Relaxed structures from a DFT study of SnMe(NMe2)3 adsorbed on α-cristobalite SiO2(101) with 4.9 single silanols per nm²

They can include metastable forms and reference structures, such as a clean host or a free molecule. Learned potentials proposed many of the starting structures, and made any amorphous part.

A slab (C7H37N3O64Si32Sn), relaxed in r2SCAN+rVV10 with the first 40 atoms held:
144
Lattice="12.8567 0 0 -2.0524 12.6918 0 0 0 32" pbc="T T F"
H 7.08 2.814 5
H 3.353 5.987 5
H -0.375 9.16 5
H 8.755 12.333 5
H 1.73 0.184 5.474
H 10.859 3.357 5.474
H 7.132 6.53 5.474
H 3.405 9.703 5.474
O 5.86 1.102 6.332
O 2.133 4.275 6.332
O 11.262 7.448 6.332
O 7.535 10.621 6.332
Si 6.589 2.542 6.355
Si 2.862 5.715 6.355
Si -0.866 8.888 6.355
Si 8.264 12.061 6.355
Si 2.254 0.294 6.843
O 9.267 0.518 6.773
Si 11.383 3.467 6.843
O 5.539 3.691 6.773
Si 7.656 6.64 6.843
O 1.812 6.864 6.773
Si 3.929 9.813 6.843
O 10.941 10.037 6.773
O 0 2.816 6.898
O 9.129 5.989 6.898
O 5.402 9.162 6.898
O 1.675 12.335 6.898
Si 5.232 0.017 7.345
O 2.383 1.84 7.29
Si 1.505 3.19 7.345
O 11.512 5.013 7.29
Si 10.634 6.363 7.345
O 7.785 8.186 7.29
Si 6.907 9.536 7.345
O 4.058 11.358 7.29
O 7.806 2.577 7.414
O 4.078 5.75 7.414
O 0.351 8.923 7.414
O 9.48 12.096 7.414
Si 9.101 1.722 7.847
Si 5.374 4.893 7.847
O 10.41 2.667 7.867
O 6.681 5.843 7.865
Si 1.652 8.065 7.854
O 2.954 9.021 7.863
Si 10.778 11.24 7.861
O -0.771 12.187 7.864
O 5.256 0.642 8.832
O 1.564 3.803 8.832
O 10.683 6.966 8.841
O 6.952 10.172 8.826
O 8.844 1.166 9.34
O 5.136 4.324 9.337
O 1.472 7.499 9.356
O 10.57 10.718 9.381
O 0.136 2.104 10.236
O 5.529 8.44 10.192
O 1.757 11.649 10.24
Si 4.597 0.374 10.276
Si 0.914 3.526 10.279
O 9.258 5.275 10.267
Si 10.052 6.685 10.297
Si 6.29 9.867 10.257
O 3.587 1.574 10.641
O -0.111 4.734 10.592
O 9.031 7.897 10.624
O 5.238 11.039 10.612
Si 9.363 1.319 10.861
Si 5.675 4.495 10.851
Si 1.948 7.69 10.893
Si 11.032 10.892 10.927
O 10.836 0.685 10.983
O 7.14 3.842 10.979
O 3.434 7.099 11.124
O -0.346 10.28 11.129
O 5.81 6.05 11.274
O 2.03 9.252 11.302
O 5.765 0.352 11.398
Si 12.342 1.143 11.373
O 9.466 2.85 11.364
O 2.064 3.536 11.415
Si 8.654 4.258 11.38
O 11.207 6.685 11.428
Si 4.988 7.435 11.352
O 7.44 9.87 11.395
Si 1.201 10.634 11.381
O -1.743 12.434 11.411
Si 5.027 12.174 11.743
O 8.352 0.479 11.816
Si 3.402 2.705 11.793
O 4.656 3.726 11.839
Si -0.312 5.831 11.769
O 0.922 6.878 11.835
Si 8.768 9.015 11.759
O 10.005 10.052 11.862
O 12.408 1.977 12.753
O 8.768 4.994 12.811
O 5.225 8.157 12.802
O 1.372 11.338 12.843
H -0.385 4.09 13.112
H 6.14 8.13 13.119
O -0.462 5.054 13.185
H 8.715 7.343 13.229
O 8.432 8.267 13.171
H 4.957 10.528 13.246
H 2.275 11.416 13.175
O 4.754 11.47 13.189
H 2.938 1.133 13.292
O 3.305 2.022 13.258
H 11.808 1.725 13.552
H 8.724 4.393 13.636
H 7.886 1.768 13.819
H 6.668 3.042 13.837
H 8.851 12.109 13.913
H 9.395 0.322 14.019
C 7.409 2.515 14.45
C 10.303 0.068 14.562
N 11.078 1.273 14.889
N 8.399 3.477 14.95
H 0.012 0.185 15.057
H 6.973 5.003 15.165
H 6.861 2.009 15.255
H 11.514 4.979 15.359
H 7.981 12.179 15.453
C 12.275 0.886 15.652
C 7.73 4.495 15.773
H 0.043 1.759 15.852
Sn 10.082 2.783 15.948
H 8.449 5.247 16.107
C 11.376 4.434 16.292
H 12.029 0.395 16.605
H -0.511 4.088 16.648
H 7.235 4.069 16.654
H 8.027 0.732 16.835
H 10.93 5.082 17.045
N 9.421 2.037 17.72
C 8.603 0.841 17.756
H 7.142 12.612 17.892
H 7.888 0.891 18.589
C 10.23 2.185 18.911
H 10.85 3.081 18.852
H 10.896 1.325 19.091
H 9.589 2.287 19.798

A slab (C7H37N3O64Si32Sn), relaxed in r2SCAN+rVV10 with the first 40 atoms held:
144
Lattice="12.8567 0 0 -2.0524 12.6918 0 0 0 32" pbc="T T F"
H 7.08 2.814 5
H 3.353 5.987 5
H -0.375 9.16 5
H 8.755 12.333 5
H 1.73 0.184 5.474
H 10.859 3.357 5.474
H 7.132 6.53 5.474
H 3.405 9.703 5.474
O 5.86 1.102 6.332
O 2.133 4.275 6.332
O 11.262 7.448 6.332
O 7.535 10.621 6.332
Si 6.589 2.542 6.355
Si 2.862 5.715 6.355
Si -0.866 8.888 6.355
Si 8.264 12.061 6.355
Si 2.254 0.294 6.843
O 9.267 0.518 6.773
Si 11.383 3.467 6.843
O 5.539 3.691 6.773
Si 7.656 6.64 6.843
O 1.812 6.864 6.773
Si 3.929 9.813 6.843
O 10.941 10.037 6.773
O 0 2.816 6.898
O 9.129 5.989 6.898
O 5.402 9.162 6.898
O 1.675 12.335 6.898
Si 5.232 0.017 7.345
O 2.383 1.84 7.29
Si 1.505 3.19 7.345
O 11.512 5.013 7.29
Si 10.634 6.363 7.345
O 7.785 8.186 7.29
Si 6.907 9.536 7.345
O 4.058 11.358 7.29
O 7.806 2.577 7.414
O 4.078 5.75 7.414
O 0.351 8.923 7.414
O 9.48 12.096 7.414
Si 9.106 1.72 7.85
O 10.407 2.677 7.863
Si 5.377 4.888 7.854
O 6.678 5.846 7.865
Si 1.652 8.069 7.861
O 2.958 9.017 7.862
Si 10.777 11.238 7.85
O -0.776 12.192 7.864
O 5.27 0.669 8.811
O 1.531 3.829 8.827
O 10.65 7.003 8.826
O 6.916 10.158 8.833
O 5.184 4.29 9.344
O 10.55 10.669 9.344
O 8.93 1.152 9.351
O 1.466 7.553 9.386
Si 4.578 0.409 10.238
O 0.041 2.193 10.241
O 9.146 5.374 10.238
O 1.745 11.684 10.198
Si 0.856 3.594 10.267
Si 9.961 6.774 10.26
O 5.453 8.548 10.314
Si 6.241 9.964 10.283
O 3.544 1.621 10.526
O -0.138 4.824 10.597
O 8.961 7.998 10.592
O 5.251 11.198 10.584
Si 9.386 1.385 10.886
Si 5.627 4.508 10.887
Si 1.904 7.774 10.935
Si 11.054 10.883 10.868
O -0.335 10.265 11.063
O 10.851 0.776 11.172
O 9.502 2.958 11.245
O 7.106 3.926 11.169
O 5.716 6.08 11.229
O 3.366 7.148 11.207
O -1.685 12.451 11.242
O 5.732 0.464 11.364
Si 12.404 1.141 11.377
O 2.002 3.575 11.411
Si 8.652 4.322 11.375
O 11.112 6.769 11.398
Si 4.928 7.476 11.416
O 2.008 9.325 11.374
O 7.415 9.987 11.404
Si 1.187 10.727 11.397
Si 3.325 2.688 11.722
Si -0.402 5.936 11.745
Si 8.735 9.119 11.74
O 8.326 0.622 11.833
O 4.582 3.706 11.834
O 10.009 10.11 11.841
Si 5.001 12.304 11.75
O 0.837 6.966 11.856
O -0.195 1.81 12.846
O 8.893 5.005 12.841
O 1.318 11.561 12.764
O 5.189 8.053 12.915
H 3.206 0.906 13.052
H 0.724 1.776 13.147
O 3.025 1.864 13.098
H 9.809 4.981 13.152
O -0.738 5.191 13.159
H 6.112 8.21 13.153
O 8.404 8.382 13.162
O 4.704 11.615 13.164
H -0.385 4.302 13.277
H 8.715 7.475 13.261
H 1.861 11.26 13.633
H 5.785 1.844 13.778
H 5.37 11.155 13.795
H 7.437 1.32 14.134
H 3.431 9.203 14.062
H 1.693 8.922 14.22
C 6.548 1.776 14.565
C 2.573 9.347 14.718
H 6.81 2.801 14.858
N 2.351 10.778 14.96
H 8.874 0.042 15.129
H 7.876 11.312 15.098
H 0.282 10.584 15.261
N 5.833 10.875 15.286
H 6.979 9.124 15.375
H 2.725 8.78 15.648
H 5.241 8.871 15.57
C 6.981 11.744 15.559
N 6.101 1.053 15.745
H 4.122 1.876 15.712
C 6.067 9.535 15.822
C 1.157 10.97 15.793
Sn 4.008 11.725 15.875
H 0.991 12.035 15.977
C 4.983 1.737 16.382
H 7.181 11.863 16.633
H 5.305 2.734 16.709
H 1.222 10.452 16.759
H 6.203 9.532 16.914
H 4.649 1.196 17.271
C 3.785 11.25 17.966
H 3.679 10.173 18.093
H 2.911 11.742 18.39
H 4.674 11.587 18.499

A slab (C7H37N3O64Si32Sn), relaxed in r2SCAN+rVV10 with the first 40 atoms held:
144
Lattice="12.8567 0 0 -2.0524 12.6918 0 0 0 32" pbc="T T F"
H 7.08 2.814 5
H 3.353 5.987 5
H -0.375 9.16 5
H 8.755 12.333 5
H 1.73 0.184 5.474
H 10.859 3.357 5.474
H 7.132 6.53 5.474
H 3.405 9.703 5.474
O 5.86 1.102 6.332
O 2.133 4.275 6.332
O 11.262 7.448 6.332
O 7.535 10.621 6.332
Si 6.589 2.542 6.355
Si 2.862 5.715 6.355
Si -0.866 8.888 6.355
Si 8.264 12.061 6.355
Si 2.254 0.294 6.843
O 9.267 0.518 6.773
Si 11.383 3.467 6.843
O 5.539 3.691 6.773
Si 7.656 6.64 6.843
O 1.812 6.864 6.773
Si 3.929 9.813 6.843
O 10.941 10.037 6.773
O 0 2.816 6.898
O 9.129 5.989 6.898
O 5.402 9.162 6.898
O 1.675 12.335 6.898
Si 5.232 0.017 7.345
O 2.383 1.84 7.29
Si 1.505 3.19 7.345
O 11.512 5.013 7.29
Si 10.634 6.363 7.345
O 7.785 8.186 7.29
Si 6.907 9.536 7.345
O 4.058 11.358 7.29
O 7.806 2.577 7.414
O 4.078 5.75 7.414
O 0.351 8.923 7.414
O 9.48 12.096 7.414
Si 9.109 1.721 7.85
Si 10.775 11.239 7.848
O 10.408 2.679 7.863
Si 5.376 4.888 7.852
O 6.678 5.846 7.865
Si 1.651 8.064 7.856
O 2.954 9.019 7.864
O -0.774 12.187 7.867
O 5.246 0.648 8.836
O 1.534 3.861 8.804
O 10.675 7.007 8.823
O 6.913 10.166 8.832
O 5.184 4.279 9.339
O 10.518 10.676 9.341
O 8.95 1.153 9.352
O 1.471 7.489 9.358
O 0.146 2.128 10.194
Si 0.883 3.573 10.241
O 9.193 5.346 10.21
O 1.794 11.651 10.246
Si 4.613 0.387 10.302
Si 9.998 6.75 10.256
O 5.48 8.526 10.293
Si 6.268 9.943 10.293
O -0.174 4.744 10.593
O 8.991 7.96 10.599
O 3.586 1.582 10.671
O 5.277 11.158 10.653
Si 9.432 1.377 10.882
Si 5.668 4.494 10.869
Si 1.933 7.686 10.9
Si 11.057 10.849 10.854
O -0.337 10.191 10.975
O 10.909 0.778 11.143
O 7.148 3.896 11.116
O 5.784 6.066 11.202
O 3.407 7.084 11.162
O 9.552 2.949 11.252
O 2.054 3.622 11.344
Si 8.686 4.304 11.348
O 2.016 9.241 11.315
Si 1.18 10.629 11.345
O -1.655 12.404 11.277
O 5.777 0.404 11.424
Si 12.466 1.121 11.353
O 11.149 6.738 11.396
Si 4.963 7.443 11.385
O 7.456 9.944 11.395
Si -0.385 5.87 11.738
O 8.382 0.616 11.831
Si 3.343 2.74 11.782
O 0.883 6.868 11.833
Si 8.767 9.076 11.751
Si 5.074 12.281 11.815
O 4.642 3.714 11.851
O 10.042 10.069 11.853
O -0.122 1.85 12.794
O 8.895 5.011 12.811
O 1.293 11.366 12.767
O 5.201 8.016 12.887
H 0.819 1.924 13.032
H 9.804 4.982 13.141
H 6.108 8.248 13.123
O 2.881 2.151 13.21
H -0.429 4.214 13.232
O -0.713 5.133 13.158
H 8.673 7.394 13.215
O 8.458 8.334 13.171
O 5.003 11.652 13.286
H 0.682 11.142 13.543
H 4.205 11.283 13.744
H 3.414 1.597 13.864
H 2.021 9.295 14.141
H -1.813 11.885 14.249
H 3.681 8.743 14.331
H 6.02 0.732 14.427
H 1.478 0.429 14.468
H 5.548 2.431 14.551
C 2.864 9.268 14.831
H -1.377 9.609 14.946
C -1.012 12.228 14.913
N 0.005 11.182 15.036
C 5.52 1.462 15.062
N 3.297 10.633 15.159
N 4.121 1.078 15.293
C -0.572 9.963 15.6
H 5.272 10.071 15.573
H 2.582 8.685 15.723
H 0.177 9.173 15.666
H 3.504 3.027 15.767
Sn 1.782 11.812 15.896
H -1.472 12.495 15.876
H 6.088 1.565 15.998
C 4.447 10.594 16.066
C 3.481 2.026 16.21
H 4.793 11.607 16.287
H 2.433 1.761 16.367
H -1.003 10.121 16.599
H 4.236 10.076 17.014
H 3.98 2.077 17.188
C 1.663 11.703 18.046
H 1.611 10.659 18.354
H 0.772 12.225 18.392
H 2.545 12.163 18.491

A slab (C7H37N3O64Si32Sn), relaxed in r2SCAN+rVV10 with the first 40 atoms held:
144
Lattice="12.8567 0 0 -2.0524 12.6918 0 0 0 32" pbc="T T F"
H 7.08 2.814 5
H 3.353 5.987 5
H -0.375 9.16 5
H 8.755 12.333 5
H 1.73 0.184 5.474
H 10.859 3.357 5.474
H 7.132 6.53 5.474
H 3.405 9.703 5.474
O 5.86 1.102 6.332
O 2.133 4.275 6.332
O 11.262 7.448 6.332
O 7.535 10.621 6.332
Si 6.589 2.542 6.355
Si 2.862 5.715 6.355
Si -0.866 8.888 6.355
Si 8.264 12.061 6.355
Si 2.254 0.294 6.843
O 9.267 0.518 6.773
Si 11.383 3.467 6.843
O 5.539 3.691 6.773
Si 7.656 6.64 6.843
O 1.812 6.864 6.773
Si 3.929 9.813 6.843
O 10.941 10.037 6.773
O 0 2.816 6.898
O 9.129 5.989 6.898
O 5.402 9.162 6.898
O 1.675 12.335 6.898
Si 5.232 0.017 7.345
O 2.383 1.84 7.29
Si 1.505 3.19 7.345
O 11.512 5.013 7.29
Si 10.634 6.363 7.345
O 7.785 8.186 7.29
Si 6.907 9.536 7.345
O 4.058 11.358 7.29
O 7.806 2.577 7.414
O 4.078 5.75 7.414
O 0.351 8.923 7.414
O 9.48 12.096 7.414
Si 9.108 1.721 7.85
O 10.408 2.678 7.863
Si 5.376 4.891 7.857
O 6.68 5.846 7.864
Si 1.65 8.069 7.859
O 2.957 9.017 7.863
Si 10.776 11.238 7.85
O -0.775 12.189 7.865
O 5.264 0.614 8.841
O 1.537 3.826 8.827
O 10.661 7 8.825
O 6.924 10.175 8.822
O 10.537 10.668 9.341
O 8.93 1.157 9.351
O 5.177 4.329 9.36
O 1.452 7.546 9.378
O 0.088 2.137 10.223
O 9.155 5.348 10.211
O 5.446 8.518 10.233
Si 4.596 0.371 10.288
Si 0.869 3.556 10.265
Si 9.966 6.749 10.253
Si 6.234 9.938 10.253
O 1.725 11.667 10.292
O 3.593 1.609 10.573
O -0.159 4.757 10.6
O 8.96 7.964 10.584
O 5.228 11.156 10.575
Si 9.391 1.385 10.886
Si 5.628 4.532 10.905
Si 1.891 7.741 10.928
Si 11.031 10.85 10.871
O -0.365 10.207 11.054
O 10.86 0.777 11.152
O 7.107 3.938 11.155
O 3.365 7.132 11.174
O 9.502 2.954 11.26
O 5.725 6.1 11.29
O -1.694 12.411 11.275
O 5.745 0.391 11.428
Si 12.415 1.115 11.374
O 2.017 3.562 11.405
Si 8.653 4.321 11.367
O 11.115 6.723 11.393
Si 4.918 7.494 11.381
O 1.981 9.278 11.411
O 7.391 9.945 11.381
Si 1.143 10.674 11.448
Si 3.344 2.693 11.746
Si -0.405 5.879 11.739
Si 8.706 9.08 11.732
O 8.326 0.621 11.819
O 4.587 3.728 11.849
O 0.839 6.905 11.84
O 9.972 10.079 11.828
Si 5.049 12.259 11.758
O -0.192 1.821 12.828
O 8.885 5.032 12.82
O 5.146 8.208 12.835
O 1.254 11.44 12.851
H 3.259 0.961 13.149
O 3.024 1.903 13.135
H 6.065 8.242 13.14
O 8.333 8.336 13.136
H 0.719 1.774 13.152
H 9.785 4.977 13.169
O -0.706 5.151 13.169
H 4.804 10.569 13.174
O 4.975 11.517 13.194
H -0.429 4.23 13.251
H 8.678 7.445 13.269
H 11.35 8.32 13.52
H 1.353 10.953 13.804
H -0.853 9.908 13.94
H 3.037 7.772 14.106
H 1.826 6.484 14.282
C -1.457 9.079 14.317
H 10.382 9.454 14.471
C 2.416 7.227 14.815
H 3.572 10.071 15.086
H 3.228 11.798 15.11
N 1.522 10.553 15.232
H 11.127 6.6 15.349
H 3.053 6.738 15.549
C 2.931 10.834 15.533
H 0.882 12.536 15.536
N -0.923 8.568 15.564
H -0.384 11.307 15.734
Sn 1.082 8.568 15.807
C 0.667 11.531 15.916
C 11.168 7.44 16.061
H 10.136 7.755 16.264
H 3.124 10.854 16.614
H 11.593 7.071 16.998
H 0.837 11.539 17
H 3.182 7.569 17.768
N 1.252 8.398 17.81
H -0.591 9.334 18.146
C 2.489 8.044 18.466
C 0.31 9.05 18.693
H 3.001 8.918 18.902
H 0.728 9.958 19.157
H 2.309 7.334 19.286
H 0.012 8.378 19.511
